Relaxed structures from a DFT study of a vacancy of N next to a vacancy of Si in Si3N4 (P63/m)

They can include metastable forms and reference structures, such as a clean host or a free molecule. Learned potentials proposed many of the starting structures, and made any amorphous part.

A periodic cell (N95Si71, charge -1, net moment 2 μB), relaxed in HSE06:
166
Lattice="0 -13.173 0 11.4082 -6.5865 0 -3.8027 6.5865 11.6245" pbc="T T T"
N 8.609 -15.337 0.723
Si 5.224 -14.851 0.723
Si 10.021 -14.323 0.723
N 5.149 -13.071 0.724
N 1.363 -11.222 0.726
N 9.001 -11.185 0.724
Si -0.204 -10.497 0.725
Si 7.39 -10.52 0.725
N 0.001 -8.77 0.725
N 4.822 -8.774 0.728
N 7.609 -8.799 0.727
Si 1.596 -8.089 0.726
Si 9.204 -8.111 0.727
Si 6.228 -7.756 0.729
N 1.444 -6.353 0.726
N 9.016 -6.381 0.727
N 5.182 -4.649 0.726
Si 3.671 -3.722 0.726
N 1.069 -2.275 0.727
N 10.385 -17.569 2.181
Si 7.79 -15.848 2.168
N 6.186 -15.186 2.173
N 9.999 -13.366 2.17
Si 5.144 -12.072 2.158
Si 2.202 -11.703 2.182
Si 9.838 -11.636 2.177
N 3.798 -10.987 2.173
N 6.576 -11.044 2.165
Si 4.009 -9.28 2.179
N 2.431 -8.55 2.175
N 10.041 -8.541 2.186
N 6.203 -6.806 2.182
Si 1.43 -5.384 2.166
Si 8.991 -5.429 2.181
Si 6.014 -5.079 2.175
N 0.025 -4.371 2.194
N 7.606 -4.396 2.18
N 2.818 -4.329 2.156
Si 0.24 -2.633 2.177
N 2.443 -13.356 2.256
N 8.604 -15.336 3.618
Si 5.391 -14.698 3.63
Si 10.014 -14.319 3.62
N 5.219 -12.977 3.639
N 1.372 -11.162 3.64
N 8.984 -11.2 3.626
Si -0.207 -10.481 3.633
Si 7.385 -10.519 3.617
N -0.006 -8.759 3.627
N 4.82 -8.771 3.632
N 7.603 -8.798 3.626
Si 1.594 -8.092 3.624
Si 9.195 -8.11 3.634
Si 6.224 -7.754 3.633
N 1.447 -6.356 3.614
N 9.013 -6.382 3.637
N 5.177 -4.634 3.634
Si 3.604 -3.899 3.631
N 3.808 -2.193 3.619
Si 2.415 -1.143 3.61
N 1.016 -2.172 3.655
Si 5.178 -12.021 5.082
Si 2.202 -11.669 5.075
N 3.797 -10.982 5.086
N 6.586 -11.002 5.081
Si 4.007 -9.267 5.083
N 2.429 -8.545 5.079
N -1.416 -6.79 5.073
N 6.197 -6.8 5.086
Si 1.388 -5.423 5.078
Si 8.988 -5.428 5.087
Si -1.594 -5.065 5.084
Si 6.013 -5.074 5.084
N -0.001 -4.391 5.084
N 2.79 -4.404 5.085
N 7.603 -4.393 5.084
Si 0.209 -2.671 5.09
Si 7.81 -2.675 5.077
N -1.381 -1.97 5.093
N 6.225 -1.975 5.086
N 2.39 -0.217 5.111
N -1.024 2.187 5.085
N 8.621 -15.353 6.525
N 5.216 -12.967 6.539
N 1.374 -11.209 6.539
N 8.978 -11.203 6.536
Si -0.206 -10.496 6.537
Si 7.395 -10.499 6.534
N 0.001 -8.78 6.531
N 4.818 -8.765 6.538
N 7.603 -8.781 6.539
Si 1.59 -8.102 6.532
Si 9.195 -8.103 6.545
Si -1.385 -7.741 6.527
Si 6.221 -7.745 6.54
N 1.411 -6.376 6.529
N 9.017 -6.375 6.545
N 5.178 -4.621 6.538
Si 3.592 -3.913 6.542
N 3.801 -2.199 6.544
Si 5.39 -1.52 6.537
Si 2.416 -1.16 6.546
N 1.013 -2.185 6.551
Si 5.185 -12.016 7.991
N 3.8 -10.98 7.992
N 6.58 -10.984 7.989
Si 4.008 -9.263 7.991
N 2.426 -8.558 7.983
N -1.414 -6.802 7.964
N 6.19 -6.789 7.991
Si 1.373 -5.434 7.99
Si -1.603 -5.081 8.001
Si 6.015 -5.063 7.992
N -0.008 -4.397 7.993
N 2.784 -4.42 7.994
N 7.607 -4.39 7.99
Si 0.203 -2.682 8
Si 7.817 -2.668 7.986
N -1.376 -1.959 7.999
N 6.224 -1.974 7.987
N 2.395 -0.216 8.003
Si -2.411 1.165 7.999
Si 2.21 1.509 7.991
N -1.012 2.186 7.993
Si 7.398 -10.48 9.442
N 7.599 -8.758 9.445
N 4.802 -8.748 9.45
Si 1.589 -8.111 9.441
Si 6.211 -7.732 9.448
N 1.415 -6.39 9.434
N -2.432 -4.575 9.436
N 5.182 -4.614 9.447
Si 5.393 -1.524 9.445
N 5.212 0.204 9.442
N 1.375 1.954 9.444
Si -0.197 2.688 9.446
N -2.786 4.415 9.423
N 0.007 -8.778 9.454
Si -1.386 -7.728 9.464
Si 3.582 -3.933 9.458
N 1.016 -2.186 9.451
N 3.8 -2.213 9.455
Si -2.209 -1.505 9.454
Si 2.421 -1.168 9.451
N -2.355 0.231 9.462
N -1.362 -6.77 10.819
Si 5.188 -12.016 10.897
N 3.803 -10.982 10.895
N 6.582 -10.982 10.894
Si 3.988 -9.262 10.902
N 2.384 -8.599 10.898
N 6.196 -6.779 10.898
Si 1.341 -5.486 10.915
Si -1.601 -5.116 10.894
Si 6.037 -5.049 10.897
N 2.774 -4.459 10.909
N -0.005 -4.401 10.906
N 7.631 -4.371 10.881
Si 0.206 -2.694 10.902
N -1.373 -1.964 10.902
N 6.238 -1.955 10.893
N 2.4 -0.22 10.901
Si -2.372 1.203 10.91
Si 2.211 1.507 10.902
N -0.985 2.258 10.921
Si -3.562 3.954 10.901

A periodic cell (N95Si71, charge -3), relaxed in HSE06:
166
Lattice="0 -13.173 0 11.4082 -6.5865 0 -3.8027 6.5865 11.6245" pbc="T T T"
N 8.599 -15.343 0.723
Si 5.207 -14.837 0.725
Si 10.01 -14.329 0.723
N 5.178 -13.062 0.726
N 1.387 -11.189 0.726
N 8.983 -11.2 0.726
Si -0.178 -10.505 0.726
Si 7.377 -10.524 0.727
N -0.006 -8.77 0.724
N 7.606 -8.799 0.729
N 4.819 -8.721 0.727
Si 1.589 -8.086 0.725
Si 9.217 -8.128 0.727
Si 6.241 -7.743 0.729
N 1.429 -6.357 0.724
N 9.018 -6.388 0.726
N 5.17 -4.641 0.725
Si 3.631 -3.71 0.724
N 1.033 -2.269 0.727
Si 0.264 -2.65 2.118
N 10.388 -17.572 2.179
Si 7.779 -15.849 2.169
N 6.176 -15.194 2.173
N 9.976 -13.377 2.17
Si 5.111 -12.074 2.165
Si 2.231 -11.707 2.182
Si 9.832 -11.64 2.181
N 6.562 -11.035 2.17
N 3.813 -10.939 2.168
Si 4.015 -9.252 2.171
N 10.027 -8.571 2.189
N 2.431 -8.53 2.175
N 6.215 -6.796 2.186
Si 1.407 -5.386 2.167
Si 8.994 -5.433 2.176
Si 6.007 -5.071 2.171
N 0.003 -4.402 2.224
N 2.815 -4.353 2.161
N 7.605 -4.398 2.178
N 2.569 -13.285 2.324
N 8.597 -15.343 3.621
Si 5.382 -14.698 3.632
Si 10.006 -14.322 3.618
N 8.97 -11.21 3.633
N 1.378 -11.142 3.644
Si -0.2 -10.484 3.629
Si 7.377 -10.52 3.616
N -0.012 -8.759 3.625
N 7.599 -8.796 3.635
N 4.816 -8.748 3.635
Si 1.591 -8.094 3.623
Si 9.201 -8.121 3.624
Si 6.229 -7.748 3.634
N 1.443 -6.363 3.621
N 9.014 -6.387 3.633
N 5.173 -4.638 3.635
Si 3.595 -3.897 3.629
N 1.02 -2.176 3.636
N 3.808 -2.2 3.629
Si 2.419 -1.118 3.577
N 5.268 -12.975 3.651
Si 5.188 -12.024 5.083
Si 2.206 -11.684 5.061
N 3.803 -10.988 5.085
N 6.583 -10.989 5.091
Si 4.007 -9.272 5.078
N 2.429 -8.549 5.079
N -1.423 -6.795 5.07
N 6.201 -6.798 5.091
Si 1.382 -5.425 5.079
Si 8.989 -5.433 5.082
Si -1.596 -5.066 5.087
Si 6.011 -5.073 5.083
N -0.004 -4.394 5.098
N 2.788 -4.41 5.087
N 7.602 -4.399 5.078
Si 0.22 -2.671 5.067
Si 7.806 -2.681 5.083
N -1.379 -1.974 5.09
N 6.222 -1.984 5.091
N 2.379 -0.225 5.123
N -1.024 2.182 5.082
N 8.617 -15.363 6.528
N 5.227 -12.969 6.544
N 1.378 -11.21 6.535
N 8.98 -11.205 6.542
Si -0.203 -10.501 6.533
Si 7.4 -10.5 6.54
N -0.002 -8.785 6.521
N 4.816 -8.765 6.537
N 7.605 -8.78 6.545
Si 1.587 -8.107 6.531
Si 9.201 -8.107 6.54
Si -1.393 -7.746 6.528
Si 6.221 -7.746 6.543
N 1.416 -6.382 6.53
N 9.017 -6.379 6.54
N 5.174 -4.623 6.537
Si 3.588 -3.91 6.54
N 1.01 -2.193 6.548
N 3.8 -2.198 6.548
Si 5.391 -1.525 6.542
Si 2.408 -1.163 6.543
N -1.426 -6.812 7.95
Si 5.188 -12.02 7.995
N 3.802 -10.984 7.99
N 6.579 -10.983 7.993
Si 4.004 -9.267 7.99
N 2.423 -8.566 7.98
N 6.184 -6.791 7.992
Si 1.379 -5.439 7.993
Si -1.6 -5.097 8.015
Si 6.012 -5.06 7.995
N -0.005 -4.405 8.001
N 2.779 -4.41 7.989
N 7.604 -4.392 7.975
Si 0.203 -2.69 7.998
Si 7.826 -2.667 8.011
N -1.376 -1.962 7.995
N 6.225 -1.98 7.991
N 2.399 -0.215 8.001
Si -2.417 1.164 7.995
Si 2.208 1.508 7.987
N -1.011 2.176 7.985
Si 7.405 -10.482 9.446
N 0.007 -8.787 9.442
N 4.795 -8.752 9.449
N 7.594 -8.757 9.445
Si 1.58 -8.111 9.441
N 1.464 -6.39 9.426
N -2.428 -4.557 9.433
N 5.166 -4.624 9.444
N 1.012 -2.166 9.445
Si 2.424 -1.163 9.449
N 5.215 0.2 9.444
N 1.374 1.95 9.439
Si -0.204 2.689 9.444
N -2.782 4.411 9.441
Si -1.382 -7.705 9.496
Si 6.205 -7.734 9.452
Si 3.571 -3.934 9.463
N 3.796 -2.212 9.45
Si -2.211 -1.506 9.451
Si 5.396 -1.536 9.455
N -2.361 0.225 9.452
N -1.233 -6.699 10.75
N 7.609 -4.401 10.85
Si 5.192 -12.019 10.9
N 3.803 -10.984 10.894
N 6.584 -10.983 10.897
Si 3.977 -9.262 10.903
N 2.374 -8.607 10.9
N 6.174 -6.79 10.899
Si 1.307 -5.488 10.911
Si -1.573 -5.121 10.894
Si 6.03 -5.053 10.897
N 2.759 -4.45 10.908
N 0.009 -4.354 10.913
Si 0.212 -2.666 10.907
N 6.224 -1.985 10.89
N -1.372 -1.944 10.9
N 2.412 -0.21 10.898
Si -2.395 1.201 10.906
Si 2.204 1.515 10.903
N -0.987 2.233 10.911
Si -3.538 3.938 10.959
